Relaxed structures from a DFT study of the coincidence interface of C54 TiSi2(001) with N-terminated TiN(111)

They can include metastable forms and reference structures, such as a clean host or a free molecule. Learned potentials proposed many of the starting structures, and made any amorphous part.

A periodic cell (N76Si80Ti97), relaxed in r2SCAN with the first 59 atoms held:
253
Lattice="11.873 4.1324 0 2.3153 12.3972 0 0.3063 0.0938 21.0042" pbc="T T T"
Si 6.385 12.35 0.488
Si 3.895 8.522 0.583
Ti 8.845 11.006 0.603
Ti 3.922 11.209 0.566
Si 8.738 5.504 0.736
Ti 11.044 15.265 0.749
Si 1.607 1.843 0.814
Ti 4.08 2.901 0.788
Si 6.395 4.284 0.844
Si 4.021 5.737 0.786
Ti 6.512 7.001 0.759
Ti 11.2 7.111 0.808
Si 8.905 8.346 0.818
Si 6.304 9.823 0.833
Si 8.773 14.179 0.828
Si 11.413 4.548 0.89
Si 11.329 9.663 0.921
Si 11.13 12.058 0.882
Si 12.973 13.611 0.883
Si 1.766 4.23 1.019
Ti 1.603 7.01 0.961
Ti 6.421 7.929 18.948
Ti 3.5 8.15 18.948
Ti 5.175 10.5 18.924
Ti 6.746 12.921 18.891
Ti 1.578 0.713 18.964
Ti 6.043 2.951 18.984
Ti 3.167 3.127 19.012
Ti 10.599 5.1 19.009
Ti 7.681 5.336 18.957
Ti 4.798 5.538 18.992
Ti 12.162 7.48 18.991
Ti 9.275 7.725 18.959
Ti 10.864 10.109 19.021
Ti 7.993 10.312 18.991
Ti 9.603 12.75 19.025
Ti 11.27 15.127 19.01
Ti 1.856 5.755 19.059
Ti 2.295 10.737 19.05
Ti 12.488 12.507 19.057
N 4.554 2.164 20.031
N 7.794 7.007 20.037
N 1.678 2.338 20.087
N 6.182 4.607 20.147
N 10.671 6.753 20.056
N 2.052 7.411 20.069
N 6.521 9.55 20.11
N 5.36 12.186 20.144
N 3.772 9.729 20.222
N 10.901 11.841 20.192
N 8.017 12.063 20.21
N 9.78 14.42 20.2
N 14.333 16.489 20.247
N 9.073 4.479 20.268
N 12.162 9.112 20.297
N 9.327 9.389 20.256
N 12.675 14.261 20.308
N 4.884 7.175 20.629
N 3.288 4.793 20.661
Ti 2.805 9.064 2.827
Si 7.572 11.809 2.827
Ti 5.258 13.253 2.797
Ti 9.993 4.948 2.915
Ti 5.243 4.993 2.936
Si 5.203 7.708 2.926
Ti 7.6 9.062 2.872
Si 5.217 10.57 2.887
Si 2.772 11.778 2.902
Ti 9.949 13.202 2.898
Si 0.565 2.266 3.032
Si 5.289 2.265 3.013
Si 2.898 3.595 3.02
Si 7.571 3.555 2.993
Si 2.941 6.33 2.986
Si 7.697 6.36 2.988
Si 9.953 7.65 3.01
Si 9.985 10.435 2.964
Si 12.36 14.678 2.961
Ti 12.406 9.091 3.083
Si 12.294 11.768 3.131
Ti 5.26 9.112 5.013
Si 2.907 10.489 5.046
Si 7.683 10.492 4.982
Si 5.191 11.851 4.979
Ti 7.63 13.194 5.039
Ti 0.534 0.813 5.069
Si 2.944 2.2 5.051
Si 5.236 3.564 5.135
Si 9.963 3.561 5.123
Ti 2.877 4.968 5.144
Ti 7.643 4.955 5.134
Si 10.052 6.348 5.108
Si 5.319 6.397 5.1
Si 2.839 7.696 5.069
Si 7.641 7.678 5.082
Ti 10.033 9.071 5.112
Si 9.991 11.794 5.119
Ti 12.353 13.253 5.122
Si 10.008 14.63 5.118
Si 12.338 7.67 5.161
Si 12.426 10.51 5.199
Si 6.495 8.422 7.141
Si 4.089 9.806 7.142
Ti 6.47 11.199 7.1
Si 4.127 12.587 7.138
Si 6.362 13.787 7.128
Ti 1.744 2.891 7.225
Si 4.129 4.453 7.244
Si 11.19 5.517 7.203
Si 1.87 8.62 7.155
Si 8.808 9.813 7.164
Si 8.858 12.581 7.239
Ti 6.437 2.895 7.348
Si 8.888 4.286 7.267
Si 1.615 5.522 7.282
Si 6.411 5.597 7.264
Ti 8.867 7.006 7.306
Ti 4.075 7.103 7.288
Si 11.254 8.501 7.257
Si 11.157 13.903 7.282
Ti 13.582 15.307 7.287
Ti 11.224 11.119 7.375
Si 4.319 2.883 9.044
Si 11.013 6.917 9.134
Si 1.684 7.287 9.098
Si 6.383 9.803 9.148
Si 8.446 8.548 9.237
Ti 4.107 11.224 9.198
Ti 6.382 7.022 9.348
Si 2.167 1.575 9.361
Si 11.421 4.262 9.439
Ti 8.777 11.079 9.35
Si 11.006 12.662 9.41
Ti 11.229 15.307 9.424
Si 1.613 4.071 9.475
Si 8.701 5.522 9.494
Si 3.73 5.892 9.456
Si 4.346 8.622 9.52
Si 6.437 12.207 9.532
Si 8.778 13.878 9.497
Si 13.528 14.016 9.53
Si 6.595 4.331 9.6
Si 11.451 10.284 9.962
Si 9.651 9.272 11.14
Si 8.105 7.035 11.191
Si 3.41 9.985 11.204
Ti 1.865 5.793 11.446
Ti 3.178 3.079 11.495
Ti 12.036 7.593 11.546
Si 5.744 8.205 11.481
Si 7.413 10.849 11.467
Ti 12.527 12.536 11.545
Ti 10.449 5.123 11.612
Ti 4.962 5.516 11.631
Ti 9.627 12.632 11.606
Ti 3.854 12.919 11.598
Si 6.059 2.939 11.716
Si 11.32 15.169 11.891
N 6.547 9.551 12.408
N 1.668 2.391 12.641
N 3.331 4.814 12.625
N 9.753 14.489 12.646
N 4.672 2.256 12.681
N 4.986 7.224 12.738
N 1.983 7.42 12.702
N 8.086 11.918 12.733
N 11.889 4.168 12.771
N 6.197 4.487 12.793
N 10.673 6.748 12.762
N 12.316 9.139 12.765
N 10.995 11.837 12.784
N 5.184 12.194 12.847
N 12.499 14.19 12.826
N 9.073 4.293 12.859
N 7.827 6.969 12.88
N 9.393 9.378 12.856
N 3.585 9.784 12.894
Ti 3.088 1.49 13.89
Ti 1.853 4.079 13.931
Ti 3.345 6.498 13.879
Ti 12.326 10.804 13.927
Ti 4.641 3.912 14.042
Ti 12.12 5.845 13.988
Ti 9.237 6.041 13.993
Ti 6.327 6.22 14.02
Ti 10.815 8.413 13.962
Ti 7.921 8.651 13.989
Ti 4.97 8.851 14.024
Ti 2.076 9.038 13.962
Ti 9.537 11.039 13.995
Ti 6.552 11.323 13.971
Ti 3.711 11.478 14.003
Ti 8.191 13.635 13.992
Ti 7.541 3.703 14.083
Ti 11.086 13.43 14.111
Ti 12.827 15.829 14.067
N 1.57 0.761 15.244
N 3.164 3.138 15.243
N 4.77 5.552 15.233
N 1.9 5.754 15.214
N 12.189 7.51 15.231
N 9.292 7.713 15.238
N 6.398 7.924 15.218
N 3.494 8.128 15.217
N 7.998 10.315 15.207
N 5.118 10.524 15.226
N 6.732 12.936 15.229
N 6.046 2.926 15.251
N 10.59 5.106 15.259
N 7.698 5.317 15.274
N 10.893 10.093 15.262
N 2.252 10.718 15.28
N 12.488 12.477 15.259
N 9.598 12.709 15.26
N 11.259 15.106 15.302
Ti 5.238 12.192 16.448
Ti 4.55 2.226 16.467
Ti 1.674 2.438 16.494
Ti 11.924 4.15 16.542
Ti 9.063 4.364 16.511
Ti 6.164 4.586 16.541
Ti 3.294 4.827 16.51
Ti 10.668 6.765 16.505
Ti 7.757 6.972 16.461
Ti 4.901 7.185 16.461
Ti 2.02 7.401 16.53
Ti 12.284 9.161 16.505
Ti 9.397 9.382 16.486
Ti 6.51 9.579 16.478
Ti 3.627 9.816 16.492
Ti 11.005 11.772 16.54
Ti 8.142 11.959 16.462
Ti 12.633 14.153 16.536
Ti 9.75 14.377 16.518
N 3.055 1.489 17.701
N 12.068 5.819 17.736
N 9.181 6.043 17.745
N 6.266 6.25 17.739
N 10.786 8.455 17.737
N 7.889 8.647 17.704
N 5.018 8.841 17.698
N 6.636 11.245 17.675
N 3.769 11.459 17.746
N 8.247 13.665 17.707
N 7.566 3.646 17.752
N 4.657 3.879 17.751
N 1.794 4.1 17.757
N 3.393 6.468 17.766
N 2.129 9.073 17.77
N 12.391 10.828 17.784
N 9.497 11.053 17.772
N 11.122 13.447 17.781
N 12.77 15.817 17.781

A periodic cell (N76Si80Ti97), relaxed in r2SCAN with the first 59 atoms held:
253
Lattice="11.873 4.1324 0 2.3153 12.3972 0 0.3063 0.0938 21.0042" pbc="T T T"
Si 6.385 12.35 0.488
Si 3.895 8.522 0.583
Ti 8.845 11.006 0.603
Ti 3.922 11.209 0.566
Si 8.738 5.504 0.736
Ti 11.044 15.265 0.749
Si 1.607 1.843 0.814
Ti 4.08 2.901 0.788
Si 6.395 4.284 0.844
Si 4.021 5.737 0.786
Ti 6.512 7.001 0.759
Ti 11.2 7.111 0.808
Si 8.905 8.346 0.818
Si 6.304 9.823 0.833
Si 8.773 14.179 0.828
Si 11.413 4.548 0.89
Si 11.329 9.663 0.921
Si 11.13 12.058 0.882
Si 12.973 13.611 0.883
Si 1.766 4.23 1.019
Ti 1.603 7.01 0.961
Ti 6.421 7.929 18.948
Ti 3.5 8.15 18.948
Ti 5.175 10.5 18.924
Ti 6.746 12.921 18.891
Ti 1.578 0.713 18.964
Ti 6.043 2.951 18.984
Ti 3.167 3.127 19.012
Ti 10.599 5.1 19.009
Ti 7.681 5.336 18.957
Ti 4.798 5.538 18.992
Ti 12.162 7.48 18.991
Ti 9.275 7.725 18.959
Ti 10.864 10.109 19.021
Ti 7.993 10.312 18.991
Ti 9.603 12.75 19.025
Ti 11.27 15.127 19.01
Ti 1.856 5.755 19.059
Ti 2.295 10.737 19.05
Ti 12.488 12.507 19.057
N 4.554 2.164 20.031
N 7.794 7.007 20.037
N 1.678 2.338 20.087
N 6.182 4.607 20.147
N 10.671 6.753 20.056
N 2.052 7.411 20.069
N 6.521 9.55 20.11
N 5.36 12.186 20.144
N 3.772 9.729 20.222
N 10.901 11.841 20.192
N 8.017 12.063 20.21
N 9.78 14.42 20.2
N 14.333 16.489 20.247
N 9.073 4.479 20.268
N 12.162 9.112 20.297
N 9.327 9.389 20.256
N 12.675 14.261 20.308
N 4.884 7.175 20.629
N 3.288 4.793 20.661
Ti 2.81 9.084 2.824
Ti 5.26 13.271 2.801
Ti 5.246 5.013 2.927
Ti 9.994 4.968 2.911
Si 5.21 7.727 2.928
Ti 7.604 9.088 2.876
Si 5.227 10.597 2.89
Si 2.779 11.795 2.902
Si 7.574 11.844 2.853
Ti 9.958 13.221 2.892
Si 0.564 2.287 3.026
Si 5.295 2.264 3.029
Si 2.906 3.614 3.019
Si 7.569 3.568 2.995
Si 2.945 6.355 2.981
Si 7.697 6.378 2.988
Si 9.954 7.672 3.011
Si 9.987 10.462 2.965
Si 12.365 14.699 2.953
Ti 12.411 9.116 3.074
Si 12.298 11.788 3.126
Ti 5.258 9.142 5.01
Si 2.906 10.511 5.043
Si 7.674 10.516 4.995
Si 5.188 11.883 4.988
Ti 0.526 0.838 5.061
Si 2.92 2.232 5.052
Si 5.209 3.597 5.114
Si 9.957 3.589 5.117
Ti 2.869 5.004 5.126
Ti 7.626 4.979 5.134
Si 5.291 6.421 5.096
Si 10.039 6.371 5.105
Si 2.838 7.726 5.066
Si 7.63 7.699 5.075
Si 12.319 7.709 5.143
Ti 10.013 9.104 5.113
Si 9.991 11.828 5.121
Ti 7.583 13.233 5.121
Ti 12.35 13.282 5.105
Si 10 14.641 5.112
Si 12.421 10.536 5.192
Si 6.508 8.466 7.123
Si 1.847 8.651 7.146
Si 4.088 9.833 7.137
Ti 6.489 11.267 7.109
Si 4.114 12.6 7.115
Ti 1.675 2.918 7.201
Si 1.616 5.549 7.25
Si 11.186 5.535 7.197
Si 11.242 8.565 7.245
Si 8.824 9.873 7.198
Si 4.027 1.656 7.265
Ti 6.424 2.952 7.304
Si 4.068 4.327 7.271
Si 8.878 4.317 7.253
Si 6.359 5.633 7.256
Ti 4.055 7.113 7.293
Ti 8.868 7.058 7.296
Si 8.889 12.625 7.269
Si 11.153 13.925 7.275
Ti 13.585 15.338 7.273
Ti 11.242 11.182 7.377
Si 11.112 6.975 9.083
Si 1.805 7.295 9.076
Si 6.394 9.819 9.131
Ti 4.135 11.257 9.192
Si 2.484 1.665 9.321
Ti 6.395 7.099 9.323
Si 8.479 8.603 9.261
Si 4.741 3.032 9.422
Si 11.454 4.289 9.43
Si 3.763 5.704 9.401
Ti 11.22 15.36 9.422
Si 1.68 4.044 9.472
Si 6.688 4.481 9.521
Si 8.812 5.601 9.472
Si 4.327 8.643 9.493
Ti 8.845 11.161 9.457
Si 11.083 12.722 9.459
Si 8.952 13.863 9.467
Si 13.539 14.065 9.524
Si 6.482 12.173 9.612
Si 11.535 10.346 9.953
Si 8.091 7.039 11.181
Si 9.739 9.246 11.152
Si 3.419 10.005 11.197
Ti 1.892 5.783 11.445
Ti 3.202 3.073 11.525
Ti 12.043 7.596 11.542
Si 5.737 8.23 11.474
Si 7.459 10.822 11.5
Ti 12.595 12.533 11.525
Ti 6.111 2.905 11.639
Ti 10.455 5.081 11.621
Ti 4.985 5.534 11.6
Ti 3.895 12.926 11.576
Si 9.657 12.477 11.757
Si 11.323 15.093 11.879
N 6.556 9.568 12.425
N 3.343 4.821 12.628
N 4.594 2.205 12.73
N 1.664 2.373 12.654
N 10.68 6.722 12.749
N 4.999 7.235 12.735
N 1.995 7.408 12.698
N 8.181 11.93 12.732
N 9.829 14.216 12.663
N 9.066 4.235 12.836
N 11.907 4.155 12.752
N 6.226 4.549 12.782
N 12.327 9.128 12.758
N 10.958 11.822 12.781
N 5.206 12.187 12.843
N 12.526 14.157 12.832
N 7.845 6.969 12.87
N 9.402 9.377 12.862
N 3.598 9.779 12.888
Ti 3.091 1.488 13.91
Ti 1.857 4.061 13.929
Ti 3.355 6.49 13.888
Ti 12.348 10.762 13.927
Ti 7.535 3.674 14.048
Ti 4.657 3.902 14.005
Ti 12.113 5.825 13.987
Ti 9.232 6.012 13.983
Ti 6.325 6.202 14.004
Ti 10.818 8.385 13.957
Ti 7.93 8.632 13.993
Ti 4.979 8.853 14.028
Ti 2.091 9.021 13.956
Ti 6.539 11.312 13.991
Ti 3.718 11.475 13.99
Ti 8.19 13.664 13.998
Ti 9.549 10.986 14.065
Ti 11.099 13.408 14.147
Ti 12.835 15.803 14.058
N 1.568 0.751 15.247
N 6.051 2.92 15.244
N 3.172 3.139 15.246
N 4.779 5.542 15.231
N 1.909 5.743 15.211
N 12.196 7.497 15.227
N 9.297 7.692 15.232
N 6.405 7.914 15.218
N 3.507 8.118 15.219
N 7.998 10.307 15.21
N 5.124 10.52 15.228
N 6.738 12.93 15.234
N 10.591 5.089 15.25
N 7.7 5.298 15.259
N 10.909 10.075 15.268
N 2.26 10.708 15.277
N 12.504 12.455 15.264
N 9.605 12.697 15.274
N 11.265 15.096 15.298
Ti 5.241 12.185 16.449
Ti 4.554 2.219 16.47
Ti 1.674 2.43 16.5
Ti 11.925 4.141 16.541
Ti 9.071 4.35 16.503
Ti 6.172 4.574 16.533
Ti 3.298 4.825 16.504
Ti 10.67 6.754 16.499
Ti 7.765 6.969 16.468
Ti 4.912 7.178 16.467
Ti 2.026 7.398 16.529
Ti 12.282 9.158 16.494
Ti 9.403 9.371 16.489
Ti 6.527 9.579 16.478
Ti 3.64 9.809 16.481
Ti 8.148 11.954 16.472
Ti 12.641 14.143 16.54
Ti 9.756 14.369 16.525
Ti 11.017 11.763 16.557
N 3.054 1.486 17.702
N 4.658 3.879 17.749
N 12.068 5.815 17.735
N 9.184 6.034 17.741
N 6.27 6.243 17.735
N 10.791 8.447 17.739
N 7.893 8.64 17.706
N 5.023 8.84 17.696
N 6.638 11.244 17.679
N 3.769 11.455 17.745
N 8.249 13.663 17.711
N 7.57 3.643 17.751
N 1.796 4.096 17.755
N 3.396 6.465 17.766
N 2.138 9.071 17.77
N 12.398 10.822 17.789
N 9.501 11.047 17.774
N 11.128 13.442 17.784
N 12.772 15.811 17.782

A slab (N76Si80Ti97), relaxed in r2SCAN with the first 59 atoms held:
253
Lattice="11.873 4.1324 0 2.3153 12.3972 0 0 0 33.5071" pbc="T T F"
Ti 5.175 10.5 13.028
Ti 6.746 12.921 12.994
Ti 1.578 0.713 13.068
Ti 6.043 2.951 13.088
Ti 3.167 3.127 13.116
Ti 10.599 5.1 13.113
Ti 7.681 5.336 13.061
Ti 4.798 5.538 13.096
Ti 12.162 7.48 13.095
Ti 9.275 7.725 13.063
Ti 6.421 7.929 13.051
Ti 3.5 8.15 13.051
Ti 10.864 10.109 13.125
Ti 7.993 10.312 13.095
Ti 9.603 12.75 13.129
Ti 11.27 15.127 13.114
Ti 1.856 5.755 13.162
Ti 2.295 10.737 13.154
Ti 12.488 12.507 13.161
N 4.554 2.164 14.135
N 7.794 7.007 14.141
N 1.678 2.338 14.191
N 10.671 6.753 14.16
N 2.052 7.411 14.173
N 6.521 9.55 14.213
N 5.36 12.186 14.248
N 6.182 4.607 14.251
N 3.772 9.729 14.326
N 10.901 11.841 14.296
N 8.017 12.063 14.314
N 9.78 14.42 14.304
N 9.073 4.479 14.372
N 12.162 9.112 14.401
N 9.327 9.389 14.36
N 2.46 12.356 14.351
N 12.675 14.261 14.412
N 4.884 7.175 14.733
N 3.288 4.793 14.764
Si 6.691 12.444 15.596
Si 4.202 8.616 15.691
Ti 9.151 11.1 15.711
Ti 4.228 11.303 15.675
Si 9.044 5.598 15.844
Si 1.913 1.937 15.922
Ti 4.386 2.995 15.896
Si 4.327 5.831 15.894
Ti 6.818 7.095 15.867
Ti 11.506 7.205 15.917
Si 9.211 8.439 15.926
Si 6.61 9.917 15.941
Si 9.079 14.273 15.936
Ti 11.35 15.359 15.857
Si 6.701 4.378 15.952
Si 11.72 4.642 15.998
Si 11.635 9.757 16.029
Si 11.436 12.152 15.99
Si 13.279 13.705 15.991
Si 2.072 4.324 16.127
Ti 1.909 7.104 16.069
N 6.521 9.591 7.05
N 5.254 12.208 7.046
N 0.057 0.026 7.065
N 4.558 2.206 7.059
N 1.672 2.425 7.066
N 9.057 4.37 7.068
N 6.173 4.591 7.069
N 3.288 4.813 7.076
N 10.67 6.77 7.067
N 7.788 6.982 7.058
N 4.9 7.196 7.064
N 2.019 7.417 7.088
N 12.283 9.168 7.084
N 9.409 9.379 7.065
N 3.632 9.807 7.063
N 11.026 11.769 7.085
N 8.145 11.99 7.055
N 12.634 14.158 7.082
N 9.763 14.379 7.072
Ti 3.053 1.476 7.877
Ti 7.55 3.651 7.896
Ti 4.666 3.87 7.897
Ti 1.787 4.086 7.907
Ti 12.047 5.822 7.895
Ti 9.166 6.039 7.888
Ti 6.284 6.261 7.888
Ti 3.4 6.478 7.909
Ti 10.783 8.431 7.9
Ti 7.902 8.651 7.878
Ti 5.017 8.867 7.879
Ti 2.137 9.083 7.916
Ti 12.396 10.826 7.929
Ti 9.516 11.044 7.894
Ti 6.635 11.262 7.864
Ti 3.754 11.476 7.878
Ti 11.133 13.433 7.914
Ti 8.251 13.658 7.883
Ti 12.748 15.825 7.9
N 1.559 0.751 9.42
N 6.064 2.924 9.422
N 3.172 3.153 9.427
N 10.56 5.099 9.432
N 7.687 5.312 9.425
N 4.787 5.532 9.44
N 12.167 7.501 9.431
N 9.287 7.711 9.427
N 6.401 7.917 9.413
N 3.519 8.138 9.432
N 8.028 10.32 9.413
N 5.136 10.54 9.403
N 2.255 10.749 9.435
N 9.646 12.714 9.437
N 6.759 12.937 9.412
N 11.266 15.103 9.446
N 1.904 5.752 9.452
N 10.9 10.107 9.457
N 12.513 12.495 9.459
Ti 5.25 12.2 10.532
Ti 4.561 2.233 10.566
Ti 1.672 2.425 10.588
Ti 9.067 4.372 10.58
Ti 6.175 4.596 10.616
Ti 3.295 4.816 10.614
Ti 10.677 6.762 10.582
Ti 7.778 6.969 10.569
Ti 4.897 7.193 10.569
Ti 2.023 7.402 10.64
Ti 12.288 9.165 10.611
Ti 9.405 9.376 10.577
Ti 6.517 9.589 10.563
Ti 3.638 9.8 10.583
Ti 11.026 11.772 10.637
Ti 8.145 11.987 10.554
Ti 2.379 12.409 10.605
Ti 12.652 14.152 10.612
Ti 9.764 14.391 10.582
N 3.058 1.485 11.805
N 7.57 3.651 11.844
N 12.067 5.813 11.836
N 9.186 6.041 11.84
N 6.273 6.252 11.839
N 10.785 8.451 11.844
N 7.893 8.651 11.814
N 5.026 8.847 11.802
N 6.644 11.252 11.775
N 3.772 11.46 11.841
N 8.259 13.67 11.81
N 4.665 3.882 11.855
N 1.794 4.089 11.867
N 3.397 6.465 11.873
N 2.134 9.08 11.873
N 12.389 10.829 11.9
N 9.499 11.059 11.87
N 11.13 13.451 11.878
N 12.773 15.82 11.874
Ti 3.098 9.141 17.92
Si 7.865 11.904 17.949
Ti 5.545 13.338 17.935
Ti 10.285 5.034 18.006
Si 5.499 7.81 18.05
Ti 7.9 9.152 17.973
Si 5.514 10.642 18.003
Si 3.059 11.848 17.992
Ti 10.244 13.298 18.003
Si 0.863 2.35 18.135
Si 5.586 2.343 18.142
Si 3.188 3.648 18.129
Si 7.849 3.644 18.113
Ti 5.527 5.075 18.059
Si 3.236 6.416 18.081
Si 7.985 6.448 18.109
Si 10.255 7.73 18.105
Si 10.286 10.532 18.059
Si 12.648 14.771 18.066
Ti 12.716 9.175 18.206
Si 12.585 11.85 18.241
Ti 0.793 0.861 20.148
Si 3.195 10.55 20.126
Si 7.968 10.56 20.084
Si 5.463 11.927 20.105
Si 10.185 3.671 20.2
Ti 3.188 5.046 20.207
Si 10.334 6.419 20.196
Si 5.541 6.513 20.236
Si 3.189 7.774 20.166
Si 7.881 7.784 20.181
Ti 5.541 9.217 20.174
Ti 10.325 9.164 20.178
Si 10.267 11.897 20.19
Ti 7.851 13.281 20.195
Ti 12.62 13.356 20.217
Si 10.23 14.717 20.241
Si 3.212 2.285 20.262
Si 0.83 3.572 20.273
Si 5.45 3.635 20.274
Ti 7.884 5.058 20.271
Si 12.763 10.596 20.323
Si 2.144 8.648 22.169
Si 11.563 8.603 22.24
Ti 6.797 11.224 22.195
Si 4.278 12.535 22.221
Si 11.393 5.483 22.25
Ti 9.113 7.098 22.335
Si 6.81 8.581 22.331
Si 9.125 9.831 22.284
Si 9.098 12.6 22.314
Ti 13.774 15.336 22.284
Si 9.092 4.398 22.423
Si 4.36 4.588 22.445
Si 2.021 5.439 22.384
Si 6.639 5.845 22.384
Si 4.356 9.985 22.351
Ti 11.502 11.25 22.429
Si 6.514 13.741 22.363
Si 11.389 14.008 22.395
Ti 1.943 2.843 22.54
Ti 6.663 3.018 22.468
Ti 4.331 7.232 22.537
Si 11.29 7.051 24.021
Si 1.829 7.167 23.996
Si 4.28 2.857 24.106
Si 6.797 4.725 24.446
Si 9.182 8.558 24.427
Si 1.983 9.756 24.393
Si 7.123 9.982 24.431
Ti 9.42 11.181 24.447
Si 9.201 13.746 24.403
Si 11.749 9.711 24.483
Ti 5.253 12.083 24.475
Si 9.038 5.723 24.578
Ti 6.801 7.336 24.573
Si 4.883 9.219 24.602
Si 11.576 12.786 24.621
Ti 11.315 15.392 24.585
Si 13.844 16.301 24.631
Ti 2.852 4.916 24.796
Si 1.55 2.707 25.211
Ti 3.236 7.844 25.936
Ti 5.941 3.073 26.03
Si 5.071 5.685 26.001
Si 7.497 12.851 25.981
Si 3.573 10.444 26.175
Ti 11.044 8.153 26.33
Si 1.106 0.516 26.36
Si 8.295 8.257 26.638
Ti 10.351 4.889 26.678
Ti 7.614 5.577 26.705
Ti 10.137 13.075 26.677
Ti 12.861 14.374 26.651
Si 10.786 10.551 26.887
Si 8.427 10.784 26.907
Si 12.651 11.967 26.974
Si 8.36 3.183 27.191
Si 9.568 6.86 27.959
